Relaxed crystal structures

Rh3Bi2S2 (C2/m), relaxed in r2SCAN:
{"group": "C2/m", "cell": {"a": 11.357, "b": 8.442, "c": 7.991, "beta": 132.77}, "sites": [["Rh", "4e", 0.25, 0.25, 0], ["Rh", "4g", 0, 0.2274, 0], ["Rh", "4i", 0.2338, 0, 0.7472], ["Bi", "4i", 0.0036, 0, 0.2514], ["Bi", "4i", 0.4873, 0, 0.2237], ["S", "8j", 0.226, 0.2689, 0.6918]]}

Rh3Bi2Se2 (C2/m), relaxed in r2SCAN:
{"group": "C2/m", "cell": {"a": 11.468, "b": 8.407, "c": 8.354, "beta": 132.5}, "sites": [["Rh", "4e", 0.25, 0.25, 0], ["Rh", "4g", 0, 0.2374, 0], ["Rh", "4i", 0.2548, 0, 0.7694], ["Bi", "4i", -0.0087, 0, 0.2382], ["Bi", "4i", 0.4848, 0, 0.213], ["Se", "8j", 0.218, 0.2796, 0.6829]]}

Rh3Bi2Se2 (C2/m), relaxed in PBEsol:
{"group": "C2/m", "cell": {"a": 11.392, "b": 8.318, "c": 8.207, "beta": 133.06}, "sites": [["Rh", "4e", 0.25, 0.25, 0], ["Rh", "4g", 0, 0.2469, 0], ["Rh", "4i", 0.2541, 0, 0.7608], ["Bi", "4i", -0.0054, 0, 0.2445], ["Bi", "4i", 0.4871, 0, 0.2226], ["Se", "8j", 0.2158, 0.2828, 0.6772]]}

BiRhSe (P213), relaxed in PBEsol:
{"group": "P2_13", "cell": {"a": 6.28}, "sites": [["Rh", "4a", -0.0155, -0.0155, -0.0155], ["Bi", "4a", 0.6304, 0.6304, 0.6304], ["Se", "4a", 0.3771, 0.3771, 0.3771]]}

RhBi (P63/mmc), relaxed in r2SCAN:
{"group": "P6_3/mmc", "cell": {"a": 4.13, "c": 5.691}, "sites": [["Rh", "2a", 0, 0, 0], ["Bi", "2c", "1/3", "2/3", 0.25]]}

CsRh2Bi2 (I4/mmm), relaxed in r2SCAN:
{"group": "I4/mmm", "cell": {"a": 4.255, "c": 16.256}, "sites": [["Cs", "2a", 0, 0, 0], ["Rh", "4d", 0, 0.5, 0.25], ["Bi", "4e", 0, 0, 0.3481]]}

KRhBi (P4/nmm), relaxed in r2SCAN:
{"group": "P4/nmm", "origin": 2, "cell": {"a": 4.295, "c": 10.725}, "sites": [["Rh", "2a", 0.75, 0.25, 0], ["Bi", "2c", 0.25, 0.25, 0.1485], ["K", "2c", 0.25, 0.25, 0.6854]]}

Cs2Rh2AuBi2 (I4/mmm), relaxed in r2SCAN:
{"group": "I4/mmm", "cell": {"a": 4.255, "c": 24.826}, "sites": [["Au", "2a", 0, 0, 0], ["Cs", "4e", 0, 0, 0.4143], ["Rh", "4d", 0, 0.5, 0.25], ["Bi", "4e", 0, 0, 0.1857]]}

CsRh2BiAs (P4/nmm), relaxed in r2SCAN:
{"group": "P4/nmm", "origin": 2, "cell": {"a": 4.104, "c": 15.83}, "sites": [["Rh", "2a", 0.75, 0.25, 0], ["Rh", "2b", 0.75, 0.25, 0.5], ["Bi", "2c", 0.25, 0.25, 0.106], ["As", "2c", 0.25, 0.25, 0.4166], ["Cs", "2c", 0.25, 0.25, 0.7243]]}

CsRh2PbBi (P4/nmm), relaxed in r2SCAN:
{"group": "P4/nmm", "origin": 2, "cell": {"a": 4.214, "c": 16.647}, "sites": [["Rh", "2a", 0.75, 0.25, 0], ["Rh", "2b", 0.75, 0.25, 0.5], ["Bi", "2c", 0.25, 0.25, 0.097], ["Pb", "2c", 0.25, 0.25, 0.4006], ["Cs", "2c", 0.25, 0.25, 0.747]]}

CsRh2PbBi (I4mm), relaxed in r2SCAN:
{"group": "I4mm", "cell": {"a": 4.254, "c": 16.454}, "sites": [["Rh", "4b", 0, 0.5, 0.25], ["Bi", "2a", 0, 0, 0.3453], ["Pb", "2a", 0, 0, 0.651], ["Cs", "2a", 0, 0, -0.0018]]}

Cs3Rh6Pb2Bi4 (I4/mmm), relaxed in r2SCAN:
{"group": "I4/mmm", "cell": {"a": 4.228, "c": 49.575}, "sites": [["Cs", "2a", 0, 0, 0], ["Bi", "4e", 0, 0, 0.4498], ["Rh", "8g", 0, 0.5, 0.0826], ["Bi", "4e", 0, 0, 0.1151], ["Cs", "4e", 0, 0, 0.3328], ["Pb", "4e", 0, 0, 0.2168], ["Rh", "4d", 0, 0.5, 0.25]]}

Cs3Rh6Bi2As4 (I4/mmm), relaxed in r2SCAN:
{"group": "I4/mmm", "cell": {"a": 4.072, "c": 46.612}, "sites": [["Cs", "2a", 0, 0, 0], ["As", "4e", 0, 0, 0.4497], ["Rh", "8g", 0, 0.5, 0.0789], ["As", "4e", 0, 0, 0.1075], ["Cs", "4e", 0, 0, 0.3442], ["Bi", "4e", 0, 0, 0.2136], ["Rh", "4d", 0, 0.5, 0.25]]}

Cs3Rh6Bi2As4 (I4mm), relaxed in r2SCAN:
{"group": "I4mm", "cell": {"a": 4.078, "c": 46.59}, "sites": [["Cs", "2a", 0, 0, 0], ["As", "2a", 0, 0, 0.5507], ["Rh", "4b", 0, 0.5, 0.0778], ["Bi", "2a", 0, 0, 0.1151], ["Cs", "2a", 0, 0, 0.6733], ["As", "2a", 0, 0, 0.2219], ["Rh", "4b", 0, 0.5, 0.249], ["Bi", "2a", 0, 0, 0.7863], ["Cs", "2a", 0, 0, 0.3445], ["As", "2a", 0, 0, 0.8925], ["Rh", "4b", 0, 0.5, 0.421], ["As", "2a", 0, 0, 0.4496]]}
